Relaxed structures: P213 RuGe(100) on Pnma CaH2(100)

2 cells of RuGe(100) on 2 of CaH2(100), with [01-1] along [001]; the film is strained by +3.5% and −1.2% in the plane and −1.0% along its normal. The learned potential PET-MAD placed the film on the substrate, for up to three pairs of terminations. DFT then relaxed up to 6 Å on each side of the interface, with the rest of the substrate held and the rest of the film rigid, and the same atoms of each slab alone.

The interface (28 Ca, 40 Ge, 56 H and 40 Ru atoms), relaxed in r2SCAN+rVV10:
164
Lattice="0 6.7632 0 -7.0857 0 0 0 0 57.6" pbc="T T F"
H -4.426 5.528 7.028
H -0.883 5.528 7.028
H -4.429 2.774 7.264
H -0.886 2.774 7.264
Ca -6.199 4.23 7.869
Ca -2.656 4.23 7.869
Ca -4.428 0.72 8.206
Ca -0.886 0.72 8.206
H -6.2 6.343 8.757
H -2.657 6.343 8.757
H -6.198 2.196 9.355
H -2.655 2.196 9.355
H -4.43 4.599 9.702
H -0.887 4.599 9.702
H -4.43 0.487 10.435
H -0.887 0.487 10.435
Ca -4.429 2.64 11.049
Ca -0.886 2.64 11.049
Ca -6.202 5.99 10.962
Ca -2.659 5.99 10.962
H -6.2 3.857 11.656
H -2.657 3.857 11.656
H -6.2 1.189 12.314
H -2.657 1.189 12.314
H -4.428 5.575 12.631
H -0.886 5.575 12.631
H -4.428 2.894 13.318
H -0.886 2.894 13.318
Ca -6.2 4.141 13.883
Ca -2.657 4.141 13.883
Ca -4.428 0.759 14.006
Ca -0.886 0.759 14.006
H -6.2 6.276 14.57
H -2.657 6.276 14.57
H -6.2 2.193 15.257
H -2.657 2.193 15.257
H -4.428 4.57 15.574
H -0.886 4.57 15.574
H -4.428 0.487 16.26
H -0.886 0.487 16.26
Ca -6.2 6.004 16.825
Ca -2.657 6.004 16.825
Ca -4.428 2.622 16.948
Ca -0.886 2.622 16.948
H -6.2 3.869 17.512
H -2.657 3.869 17.512
H -6.2 1.189 18.199
H -2.657 1.189 18.199
H -4.428 5.575 18.516
H -0.886 5.575 18.516
H -4.428 2.894 19.203
H -0.886 2.894 19.203
Ca -6.2 4.141 19.767
Ca -2.657 4.141 19.767
Ca -4.428 0.759 19.89
Ca -0.886 0.759 19.89
H -6.2 6.276 20.455
H -2.657 6.276 20.455
H -6.2 2.193 21.141
H -2.657 2.193 21.141
H -4.428 4.57 21.458
H -0.886 4.57 21.458
H -0.865 0.495 22.136
H -4.446 0.485 22.154
Ca -6.205 5.978 22.726
Ca -2.649 6.07 22.696
Ca -4.441 2.63 22.801
Ca -0.854 2.633 22.812
H -2.648 3.898 23.225
H -6.196 3.854 23.42
H -2.631 1.327 24.03
H -6.216 1.126 24.144
H -0.829 5.574 24.366
H -4.531 5.544 24.451
H -4.478 2.88 24.982
H -0.778 2.926 25.098
Ca -2.602 4.161 25.392
Ca -4.388 0.757 25.813
Ca -0.961 0.798 25.762
Ca -6.13 4.111 25.786
H -2.649 6.269 25.911
H -6.279 6.248 26.455
H -2.734 2.225 26.661
H -4.003 4.052 27.102
Ru -3.123 3.061 28.068
Ru -6.573 6.473 28.096
Ge -5.533 1.976 28.303
Ge -1.88 5.323 28.256
Ge -1.395 1.282 28.975
Ge -4.949 4.756 28.968
Ru -3.74 0.333 29.225
Ru -0.181 3.709 29.18
Ru -6.447 1.292 30.508
Ru -2.893 4.667 30.47
Ge -3.812 2.377 30.565
Ge -0.258 5.742 30.575
Ge -0.873 2.987 31.431
Ge -4.401 6.361 31.454
Ru -2.005 0.438 31.601
Ru -5.558 3.834 31.6
Ru -2.917 2.942 32.818
Ru -6.46 6.321 32.828
Ge -5.573 1.846 32.984
Ge -2.026 5.222 32.985
Ge -1.424 1.245 33.833
Ge -4.966 4.626 33.833
Ru -3.801 0.41 33.979
Ru -0.258 3.791 33.979
Ru -6.463 1.286 35.214
Ru -2.92 4.668 35.214
Ge -3.828 2.388 35.392
Ge -0.285 5.769 35.392
Ge -0.879 2.99 36.228
Ge -4.422 6.371 36.228
Ru -2.044 0.443 36.377
Ru -5.587 3.824 36.377
Ru -2.924 2.945 37.61
Ru -6.467 6.327 37.61
Ge -5.561 1.846 37.789
Ge -2.018 5.227 37.789
Ge -1.424 1.245 38.628
Ge -4.966 4.626 38.628
Ru -3.801 0.41 38.774
Ru -0.258 3.791 38.774
Ru -6.463 1.286 40.009
Ru -2.92 4.668 40.009
Ge -3.828 2.388 40.187
Ge -0.285 5.769 40.187
Ge -0.879 2.99 41.023
Ge -4.422 6.371 41.023
Ru -2.044 0.443 41.171
Ru -5.587 3.824 41.171
Ru -2.924 2.945 42.405
Ru -6.467 6.327 42.405
Ge -5.561 1.846 42.584
Ge -2.018 5.227 42.584
Ge -1.424 1.245 43.423
Ge -4.966 4.626 43.423
Ru -3.801 0.41 43.569
Ru -0.258 3.791 43.569
Ru -6.463 1.286 44.804
Ru -2.92 4.668 44.804
Ge -3.828 2.388 44.982
Ge -0.285 5.769 44.982
Ge -0.879 2.99 45.818
Ge -4.422 6.371 45.818
Ru -2.025 0.452 45.98
Ru -5.568 3.834 45.98
Ru -2.925 2.952 47.2
Ru -6.467 6.333 47.2
Ge -5.588 1.861 47.37
Ge -2.045 5.243 47.37
Ge -1.369 1.291 48.215
Ge -4.912 4.672 48.215
Ru -3.844 0.389 48.29
Ru -0.301 3.771 48.29
Ru -6.319 1.204 49.618
Ru -2.776 4.585 49.618
Ge -3.954 2.381 49.878
Ge -0.411 5.762 49.878
Ru -2.102 0.75 50.469
Ru -5.644 4.132 50.469
Ge -0.791 2.9 50.596
Ge -4.334 6.281 50.596

The strained slab of P213 RuGe(100) alone (40 Ge and 40 Ru atoms), relaxed in r2SCAN+rVV10:
80
Lattice="0 6.7632 0 -7.0857 0 0 0 0 35.84" pbc="T T F"
Ge -5.424 1.897 6.764
Ru -3.151 3.063 6.842
Ge -1.881 5.279 6.764
Ru -6.694 6.445 6.842
Ge -1.393 1.383 7.376
Ge -4.936 4.764 7.376
Ru -3.705 0.322 7.726
Ru -0.162 3.704 7.726
Ru -6.384 1.317 9.038
Ru -2.841 4.699 9.038
Ge -3.815 2.367 9.104
Ge -0.272 5.749 9.104
Ge -0.849 2.978 9.95
Ge -4.391 6.36 9.95
Ru -1.985 0.473 10.105
Ru -5.528 3.855 10.105
Ru -2.897 2.965 11.341
Ru -6.44 6.347 11.341
Ge -5.541 1.875 11.498
Ge -1.998 5.257 11.498
Ge -1.401 1.264 12.343
Ge -4.944 4.645 12.343
Ru -3.779 0.429 12.489
Ru -0.236 3.81 12.489
Ru -6.441 1.305 13.724
Ru -2.898 4.687 13.724
Ge -3.806 2.406 13.902
Ge -0.263 5.788 13.902
Ge -0.857 3.009 14.738
Ge -4.399 6.39 14.738
Ru -2.022 0.462 14.886
Ru -5.565 3.843 14.886
Ru -2.902 2.964 16.12
Ru -6.444 6.346 16.12
Ge -5.539 1.865 16.299
Ge -1.996 5.246 16.299
Ge -1.401 1.264 17.138
Ge -4.944 4.645 17.138
Ru -3.779 0.429 17.284
Ru -0.236 3.81 17.284
Ru -6.441 1.305 18.519
Ru -2.898 4.687 18.519
Ge -3.806 2.406 18.697
Ge -0.263 5.788 18.697
Ge -0.857 3.009 19.533
Ge -4.399 6.39 19.533
Ru -2.022 0.462 19.681
Ru -5.565 3.843 19.681
Ru -2.902 2.964 20.915
Ru -6.444 6.346 20.915
Ge -5.539 1.865 21.093
Ge -1.996 5.246 21.093
Ge -1.401 1.264 21.933
Ge -4.944 4.645 21.933
Ru -3.779 0.429 22.079
Ru -0.236 3.81 22.079
Ru -6.441 1.305 23.314
Ru -2.898 4.687 23.314
Ge -3.806 2.406 23.492
Ge -0.263 5.788 23.492
Ge -0.857 3.009 24.328
Ge -4.399 6.39 24.328
Ru -2.003 0.471 24.489
Ru -5.546 3.853 24.489
Ru -2.902 2.971 25.71
Ru -6.445 6.352 25.71
Ge -5.566 1.88 25.88
Ge -2.023 5.262 25.88
Ge -1.347 1.31 26.725
Ge -4.889 4.691 26.725
Ru -3.822 0.408 26.8
Ru -0.279 3.79 26.8
Ru -6.297 1.223 28.128
Ru -2.754 4.604 28.128
Ge -3.932 2.4 28.388
Ge -0.389 5.781 28.388
Ru -2.08 0.769 28.979
Ru -5.622 4.151 28.979
Ge -0.769 2.918 29.106
Ge -4.312 6.3 29.106
